Relaxed surfaces of ZrMoN2 (Pnma)

Miller indices refer to the conventional cell with roughly a = 5.5 Å, b = 3.1 Å, c = 10.6 Å. A slab's termination, or an adsorbate's site, needn't be the most stable one. Unless it was free, the lattice is the bulk crystal's, which may come from another functional.

A (101) slab with Mo2N4 beyond the crystal's formula (Mo24N48Zr22), relaxed in r2SCAN:
94
Lattice="6.1023 0 0 0 11.8313 0 0 0 30.2763" pbc="T T F"
Zr 3.814 5.156 7.81
N 2.371 6.745 8.293
N 5.257 6.745 8.293
N 2.361 3.951 8.817
N 5.267 3.951 8.818
N 2.281 9.867 8.901
N 5.347 9.867 8.901
Zr 0.763 8.001 9.026
Zr 3.814 8.116 9.093
Mo 0.763 11.2 9.564
Mo 3.814 11.209 9.576
N 0.763 1.346 9.89
N 3.814 1.358 9.909
Mo 0.763 3.527 10.139
Mo 2.303 5.622 10.123
Mo 5.324 5.622 10.124
Mo 3.814 3.47 10.259
N 2.276 7.774 10.772
N 5.353 7.774 10.772
Mo 2.286 9.89 11.077
Mo 5.342 9.89 11.077
Zr 2.281 1.168 11.513
Zr 5.347 1.168 11.513
N 0.762 5.272 11.548
N 3.813 5.308 11.575
N 0.762 11.224 11.657
N 3.814 11.219 11.663
N 0.763 2.682 12.238
N 3.814 2.66 12.273
Zr 0.762 7.545 12.392
Zr 3.814 7.538 12.405
Zr 2.284 4.226 12.931
Zr 5.345 4.225 12.931
N 2.288 9.152 13.141
N 5.34 9.153 13.142
N 2.286 0.558 13.8
N 5.341 0.556 13.806
N 2.287 6.474 13.775
N 5.341 6.475 13.774
Zr 0.763 10.645 13.929
Zr 3.813 10.645 13.925
Mo 0.763 1.938 14.321
Mo 3.813 1.935 14.322
N 0.762 4.065 14.627
N 3.815 4.066 14.631
Mo 2.289 8.23 15.061
Mo 5.338 8.23 15.06
Mo 0.764 6.177 15.217
Mo 3.813 6.177 15.216
N 2.288 10.342 15.645
N 5.34 10.342 15.649
Mo 2.289 0.641 15.954
Mo 5.339 0.638 15.956
Zr 5.339 3.763 16.347
Zr 2.29 3.763 16.351
N 0.761 2.02 16.471
N 3.816 2.018 16.476
N 0.761 7.932 16.502
N 3.815 7.933 16.501
N 0.762 5.254 17.134
N 3.814 5.255 17.135
Zr 0.757 10.183 17.345
Zr 3.818 10.182 17.345
Zr 2.289 6.869 17.871
Zr 5.34 6.863 17.884
N 2.288 11.748 18.004
N 5.339 11.725 18.038
N 2.288 3.188 18.614
N 5.34 3.183 18.62
N 2.289 9.1 18.701
N 5.34 9.136 18.729
Zr 0.755 1.408 18.763
Zr 3.822 1.408 18.764
Mo 0.76 4.518 19.199
Mo 3.817 4.517 19.199
N 0.749 6.634 19.504
N 3.827 6.633 19.504
Mo 2.288 10.937 20.018
Mo 5.339 10.881 20.137
Mo 0.778 8.785 20.153
Mo 3.799 8.785 20.153
N 2.288 1.219 20.367
N 5.339 1.23 20.386
Mo 2.289 3.198 20.7
Mo 5.339 3.208 20.712
Zr 2.288 6.292 21.183
Zr 5.339 6.406 21.25
N 0.756 4.54 21.375
N 3.821 4.54 21.375
N 0.836 10.456 21.459
N 3.741 10.456 21.459
N 0.845 7.663 21.984
N 3.731 7.662 21.984
Zr 2.288 9.251 22.466

A (101) slab with N4Zr2 beyond the crystal's formula (Mo16N36Zr18), relaxed in r2SCAN:
70
Lattice="6.1023 0 0 0 11.8313 0 0 0 26.9438" pbc="T T F"
N 3.812 2.752 7.764
N 0.761 0.646 8.276
Zr 3.812 4.69 8.488
Zr 2.329 1.763 8.94
Zr 5.297 1.764 8.939
N 2.358 6.622 9.088
N 5.269 6.622 9.086
N 2.281 9.781 9.607
N 5.346 9.781 9.61
N 2.3 3.881 9.745
N 5.327 3.885 9.741
Zr 0.762 7.956 9.715
Zr 3.813 8.027 9.78
Mo 0.761 11.191 10.134
Mo 3.814 11.131 10.19
N 3.813 1.437 10.634
N 0.762 1.475 10.725
Mo 2.289 5.657 10.909
Mo 5.339 5.656 10.91
Mo 0.761 3.586 11.14
Mo 3.815 3.54 11.201
N 2.284 7.767 11.522
N 5.343 7.766 11.519
Mo 2.261 9.865 11.778
Mo 5.367 9.861 11.779
Zr 2.283 1.159 12.304
Zr 5.343 1.157 12.295
N 0.76 11.234 12.332
N 3.817 11.224 12.341
N 0.763 5.347 12.383
N 3.814 5.354 12.388
N 0.765 2.696 13.088
N 3.811 2.652 13.106
Zr 0.759 7.548 13.161
Zr 3.818 7.54 13.168
Zr 2.284 4.291 13.775
Zr 5.343 4.284 13.783
N 2.292 9.179 13.838
N 5.337 9.135 13.856
N 2.286 0.607 14.603
N 5.342 0.597 14.612
N 2.288 6.477 14.556
N 5.339 6.484 14.561
Zr 0.76 10.674 14.649
Zr 3.819 10.672 14.639
Mo 0.735 1.97 15.165
Mo 3.841 1.966 15.166
N 0.759 4.065 15.425
N 3.818 4.065 15.422
Mo 2.287 8.291 15.742
Mo 5.341 8.245 15.803
Mo 0.764 6.175 16.034
Mo 3.813 6.174 16.034
N 5.34 10.357 16.219
N 2.289 10.395 16.31
Mo 5.341 0.641 16.81
Mo 2.289 0.7 16.753
Zr 2.289 3.804 17.164
Zr 5.341 3.875 17.228
N 0.775 7.946 17.203
N 3.803 7.95 17.198
N 3.822 2.05 17.337
N 0.757 2.051 17.334
N 0.834 5.209 17.858
N 3.744 5.209 17.856
Zr 0.805 10.067 18.004
Zr 3.773 10.069 18.004
Zr 2.29 7.141 18.456
N 5.341 11.185 18.668
N 2.29 9.079 19.18

A (101) slab with Mo6N10 beyond the crystal's formula (Mo24N46Zr18), relaxed in r2SCAN:
88
Lattice="6.1023 0 0 0 11.8313 0 0 0 28.8182" pbc="T T F"
N 0.746 6.301 8.039
N 2.217 9.991 8.199
N 5.41 9.992 8.198
N 2.255 3.811 8.374
N 5.363 3.808 8.394
Zr 0.761 8.284 8.416
Mo 3.812 11.174 8.848
Mo 0.763 11.275 8.899
N 0.761 1.364 9.245
N 3.811 1.312 9.258
Mo 2.138 5.589 9.395
Mo 5.508 5.597 9.377
Mo 0.764 3.396 9.546
Mo 3.803 3.482 9.484
N 2.212 7.77 10.041
N 5.418 7.776 10.042
Mo 2.281 9.878 10.354
Mo 5.347 9.88 10.354
N 3.822 5.327 10.741
Zr 2.302 1.13 10.866
Zr 5.322 1.131 10.867
N 0.76 5.332 10.888
N 0.763 11.206 10.997
N 3.812 11.189 10.961
N 3.813 2.723 11.52
Zr 3.815 7.515 11.52
N 0.76 2.679 11.551
Zr 0.764 7.57 11.689
Zr 2.294 4.291 12.195
Zr 5.332 4.291 12.197
N 2.297 9.135 12.435
N 5.331 9.137 12.431
N 2.297 6.478 13.034
N 5.332 6.476 13.042
N 2.291 0.549 13.112
N 5.335 0.549 13.104
Zr 0.762 10.646 13.197
Zr 3.815 10.633 13.193
Mo 0.763 1.988 13.593
Mo 3.814 1.993 13.592
N 0.765 4.089 13.894
N 3.812 4.094 13.889
Mo 2.292 8.227 14.33
Mo 5.336 8.231 14.327
Mo 0.767 6.176 14.491
Mo 3.81 6.18 14.489
N 2.291 10.313 14.929
N 5.337 10.318 14.924
Mo 2.289 0.583 15.226
Mo 5.34 0.588 15.225
Zr 2.288 3.774 15.625
Zr 5.34 3.761 15.621
N 0.767 2.027 15.715
N 3.811 2.027 15.706
N 0.77 7.932 15.776
N 3.805 7.93 15.784
N 0.772 5.271 16.387
N 3.805 5.272 16.383
Zr 0.77 10.116 16.621
Zr 3.808 10.116 16.624
Zr 5.339 6.838 17.129
Zr 2.288 6.892 17.298
N 2.289 11.684 17.298
N 5.342 11.728 17.267
N 5.339 3.201 17.821
N 2.29 3.218 17.857
N 5.342 9.075 17.93
Zr 0.78 1.445 17.951
Zr 3.8 1.446 17.953
N 2.281 9.08 18.078
Mo 0.756 4.527 18.464
Mo 3.821 4.53 18.464
N 0.685 6.631 18.776
N 3.891 6.637 18.777
Mo 2.299 10.925 19.334
Mo 5.338 11.011 19.272
Mo 0.594 8.81 19.442
Mo 3.964 8.819 19.423
N 5.341 1.212 19.573
N 2.291 1.264 19.56
Mo 5.339 3.132 19.92
Mo 2.29 3.233 19.97
Zr 5.342 6.123 20.402
N 0.739 10.6 20.424
N 3.847 10.596 20.444
N 0.692 4.415 20.62
N 3.885 4.417 20.619
N 5.356 8.106 20.78

A (101) slab with N6Zr2 beyond the crystal's formula (Mo16N38Zr18), relaxed in r2SCAN:
72
Lattice="6.1023 0 0 0 11.8313 0 0 0 26.9438" pbc="T T F"
N 0.761 1.806 7.498
N 3.812 3.165 7.552
N 3.81 0.283 8.278
Zr 3.813 4.942 8.469
Zr 2.34 2.021 8.57
Zr 5.283 2.02 8.57
N 2.368 6.662 9.11
N 5.259 6.665 9.112
N 2.323 3.934 9.721
N 5.304 3.939 9.716
N 2.302 9.764 9.667
N 5.326 9.759 9.672
Zr 0.761 7.931 9.766
Mo 3.816 11.253 9.801
Zr 3.811 8.083 9.855
Mo 0.758 11.118 10.23
N 0.751 1.406 10.501
N 3.821 1.43 10.653
Mo 2.289 5.645 10.937
Mo 5.337 5.645 10.943
Mo 0.76 3.567 11.065
Mo 3.816 3.556 11.159
N 2.276 7.777 11.569
N 5.348 7.775 11.578
Mo 2.294 9.898 11.836
Mo 5.336 9.891 11.843
Zr 2.295 1.15 12.228
Zr 5.327 1.13 12.196
N 0.758 11.278 12.337
N 0.764 5.33 12.378
N 3.813 5.353 12.395
N 3.816 11.197 12.47
N 0.76 2.664 13.006
N 3.814 2.65 13.056
Zr 0.758 7.594 13.192
Zr 3.818 7.561 13.205
Zr 2.285 4.271 13.739
Zr 5.344 4.237 13.752
N 2.288 9.182 13.887
N 5.343 9.167 13.938
N 2.286 0.634 14.473
N 2.289 6.478 14.549
N 5.344 0.553 14.607
N 5.338 6.501 14.566
Zr 0.776 10.701 14.748
Zr 3.807 10.682 14.716
Mo 0.766 1.94 15.101
Mo 3.809 1.933 15.108
N 0.754 4.056 15.366
N 3.826 4.054 15.375
Mo 2.286 8.276 15.785
Mo 5.342 8.264 15.879
Mo 0.765 6.187 16.001
Mo 3.813 6.186 16.007
N 2.281 10.401 16.291
N 5.351 10.425 16.443
Mo 5.344 0.713 16.714
Mo 2.286 0.578 17.143
Zr 2.291 3.748 17.089
Zr 5.342 3.9 17.177
N 0.798 7.892 17.228
N 3.78 7.897 17.222
N 0.776 2.072 17.271
N 3.801 2.067 17.277
N 0.844 5.166 17.832
N 3.734 5.169 17.834
Zr 0.819 9.812 18.374
Zr 3.762 9.811 18.374
Zr 2.289 6.889 18.475
N 2.292 11.549 18.666
N 2.291 8.666 19.392
N 5.341 10.025 19.445
